Relaxed structures from a DFT study of one Al atom on free-standing pristine monolayer 1T-HfS2

They can include metastable forms and reference structures, such as a clean host or a free molecule. Learned potentials proposed many of the starting structures, and made any amorphous part.

A slab (AlHf16S32, net moment 1 μB), relaxed in r2SCAN+rVV10:
49
Lattice="14.5334 0 0 -7.2667 12.5863 0 0 0 17" pbc="T T F"
S 6.364 12.063 6.24
S 0.943 2.63 6.27
S 8.162 2.63 6.337
S 11.775 2.637 6.293
S -0.907 5.768 6.312
S 2.742 5.76 6.336
S 6.361 5.751 6.345
S 9.972 5.759 6.338
S -2.725 8.916 6.304
S 0.911 8.917 6.317
S 4.553 8.881 6.273
S 8.172 8.881 6.287
S -4.515 12.084 6.279
S -0.908 12.084 6.338
S 2.696 12.088 6.288
S 4.56 2.631 6.351
Hf -0.907 1.605 7.625
Hf -6.337 10.999 7.625
Hf 4.516 11.001 7.621
Hf 2.749 1.591 7.741
Hf 9.951 1.596 7.744
Hf 6.354 7.831 7.742
Hf -0.913 7.869 7.748
Hf 6.353 1.57 7.814
Hf -2.726 4.73 7.75
Hf 0.908 4.73 7.754
Hf 4.533 4.721 7.806
Hf 8.177 4.727 7.815
Hf -4.537 7.866 7.752
Hf 2.718 7.865 7.754
Hf -2.722 11.015 7.752
Hf 0.898 11.007 7.753
S 0.85 0.493 9.165
S 4.513 0.517 9.223
S 8.195 0.516 9.21
S 11.868 0.488 9.177
S -0.913 3.631 9.155
S 2.704 3.657 9.213
S 6.352 3.673 9.238
S 10.008 3.656 9.214
S -2.729 6.818 9.191
S 0.907 6.818 9.202
S 4.542 6.841 9.207
S 8.166 6.844 9.222
S -4.583 9.986 9.155
S -0.911 9.965 9.195
S 2.756 9.986 9.155
S 6.356 10.033 9.168
Al 6.349 12.063 10.76

A slab (AlHf16S32, net moment 1 μB), relaxed in r2SCAN+rVV10:
49
Lattice="14.5334 0 0 -7.2667 12.5863 0 0 0 17" pbc="T T F"
S 8.167 8.838 6.215
S -4.478 12.107 6.216
S 6.294 12.099 6.188
S 0.914 2.624 6.329
S 4.567 2.633 6.342
S 11.774 2.632 6.334
S 6.362 5.741 6.343
S 9.982 5.74 6.316
S -0.914 5.764 6.34
S 2.732 5.765 6.334
S -2.72 8.913 6.326
S 0.91 8.924 6.341
S 4.543 8.911 6.331
S -0.887 12.084 6.317
S 2.699 12.087 6.336
S 8.175 2.622 6.373
Hf 8.171 11.013 7.406
Hf 2.75 1.592 7.732
Hf 13.595 1.593 7.712
Hf 6.355 7.834 7.733
Hf 9.99 7.829 7.717
Hf -2.695 11.034 7.718
Hf 4.509 11.033 7.713
Hf 6.365 1.581 7.813
Hf 9.979 1.581 7.814
Hf -2.726 4.724 7.79
Hf 0.905 4.728 7.77
Hf 4.538 4.72 7.8
Hf 8.172 4.711 7.813
Hf -0.91 7.868 7.762
Hf 2.718 7.868 7.772
Hf 0.903 11.012 7.793
S 0.9 0.421 9.11
S -4.638 10.02 9.113
S 6.445 10.023 9.11
S 4.51 0.505 9.198
S 8.174 0.518 9.245
S 11.836 0.509 9.191
S -0.907 3.64 9.211
S 2.713 3.644 9.207
S 9.998 3.676 9.243
S -2.748 6.841 9.198
S 0.902 6.82 9.209
S 4.559 6.841 9.208
S 8.176 6.854 9.197
S -0.94 9.971 9.199
S 2.753 9.979 9.213
S 6.351 3.675 9.261
Al -6.343 11.005 10.812

A slab (AlHf16S32, net moment 1 μB), relaxed in r2SCAN+rVV10:
49
Lattice="14.5334 0 0 -7.2667 12.5863 0 0 0 17" pbc="T T F"
S 0.905 2.589 6.239
S 4.564 2.61 6.27
S 8.173 2.604 6.334
S 11.782 2.609 6.268
S -0.941 5.742 6.282
S 2.753 5.743 6.286
S 6.372 5.74 6.347
S 9.972 5.74 6.349
S -2.746 8.864 6.337
S 0.906 8.873 6.304
S 4.558 8.864 6.338
S 8.172 8.859 6.335
S -4.55 11.984 6.287
S -0.913 12.023 6.313
S 2.725 12.023 6.312
S 6.361 11.984 6.29
Hf 2.748 1.519 7.619
Hf 13.599 1.519 7.621
Hf 0.906 4.706 7.631
Hf 4.571 4.696 7.74
Hf 11.777 4.695 7.738
Hf 8.173 10.928 7.742
Hf 0.907 10.969 7.746
Hf 6.363 1.528 7.75
Hf 9.984 1.529 7.751
Hf 8.174 4.672 7.81
Hf -0.911 7.83 7.752
Hf 2.723 7.831 7.753
Hf 6.35 7.825 7.814
Hf 9.997 7.825 7.813
Hf -2.718 10.969 7.751
Hf 4.531 10.969 7.751
S 4.505 0.5 9.152
S 8.173 0.483 9.2
S 11.842 0.501 9.153
S 0.908 0.553 9.173
S -0.856 3.595 9.166
S 2.667 3.593 9.167
S 6.335 3.619 9.207
S 10.012 3.619 9.209
S 0.906 6.732 9.157
S -2.708 6.756 9.223
S 4.521 6.756 9.224
S 8.174 6.771 9.238
S -4.547 9.945 9.208
S -0.911 9.922 9.192
S 2.723 9.922 9.191
S 6.36 9.946 9.212
Al 0.907 2.572 10.761

A slab (AlHf16S32, net moment 1 μB), relaxed in r2SCAN+rVV10:
49
Lattice="14.5334 0 0 -7.2667 12.5863 0 0 0 17" pbc="T T F"
S 1.099 2.725 6.754
S 6.341 11.804 6.753
S 0.918 8.883 6.88
S 4.591 2.609 7.009
S -0.894 5.701 6.993
S 2.816 5.684 6.999
S 4.637 8.839 6.999
S 8.187 8.839 7.009
S -2.763 8.891 6.978
S 2.767 12.043 6.993
S -4.59 12.063 7.012
S -0.929 12.067 6.978
S 8.221 2.597 7.153
S 6.496 5.662 7.153
S 10.013 5.701 7.153
Al -0.427 1.268 7.417
S 12.096 2.428 7.473
Hf 2.773 7.812 8.321
Hf -0.888 7.887 8.345
Hf 0.877 10.946 8.345
Hf 2.786 1.614 8.396
Hf 0.968 4.755 8.445
Hf 4.518 10.903 8.445
Hf 8.147 10.899 8.396
Hf -2.759 11.005 8.402
Hf 6.374 1.52 8.5
Hf 4.646 4.676 8.528
Hf -4.511 7.839 8.5
Hf 6.425 7.758 8.528
Hf 9.882 1.371 8.583
Hf -2.628 4.875 8.583
Hf 8.338 4.598 8.669
S 0.439 0.769 9.533
S 0.962 6.877 9.782
S 2.677 9.848 9.782
S -0.902 9.934 9.813
S 4.479 0.481 9.873
Hf 12.73 2.063 9.861
S 2.718 3.618 9.885
S 4.541 6.791 9.908
S -4.559 9.999 9.873
S 6.377 9.956 9.885
S 8.092 0.366 9.97
S 10.296 3.469 10.043
S 6.391 3.581 10
S 8.246 6.794 10
S -2.653 6.928 9.97
S 11.439 0.075 10.247
S -0.726 4.175 10.247

A slab (AlHf16S32, net moment 1 μB), relaxed in r2SCAN+rVV10:
49
Lattice="14.5334 0 0 -7.2667 12.5863 0 0 0 17" pbc="T T F"
S 1.478 2.713 6.757
S 11.277 2.716 6.751
S -0.887 5.402 6.959
S 2.901 5.759 7.031
S 9.856 5.761 7.029
S -2.741 8.841 7.001
S 0.968 8.841 7.001
Hf -0.89 2.593 7.14
S 4.608 8.947 7.129
S 8.15 8.948 7.129
S -4.546 12.04 7.117
S -0.886 12.048 7.093
S 2.774 12.04 7.117
S 4.665 2.604 7.219
S 8.094 2.604 7.219
S 6.379 5.748 7.187
S 13.646 0.003 7.469
Hf -0.887 7.663 8.334
Hf 1.137 4.711 8.42
Hf 11.62 4.714 8.416
Hf 2.762 7.824 8.501
Hf 9.997 7.825 8.501
Hf -2.666 10.899 8.473
Hf 0.893 10.9 8.473
Hf 2.831 1.537 8.557
Hf 9.93 1.538 8.556
Hf 6.379 7.891 8.599
Hf -6.247 10.98 8.606
Hf 4.474 10.979 8.607
Hf 6.38 1.502 8.681
Hf 4.614 4.711 8.657
Hf 8.144 4.712 8.656
S -0.889 3.324 9.527
Al 13.647 1.003 9.584
S -2.68 6.763 9.848
S 0.906 6.764 9.849
S -0.887 9.79 9.848
S 4.559 0.401 10.003
S 8.203 0.402 10.002
S 2.719 3.623 10.01
S 10.04 3.624 10.008
S 4.546 6.837 10.023
S 8.213 6.837 10.023
S -4.483 9.914 9.992
S 2.709 9.914 9.992
S 6.38 10.006 9.99
S 6.38 3.645 10.121
S 1.138 0.411 10.249
S 11.623 0.411 10.249
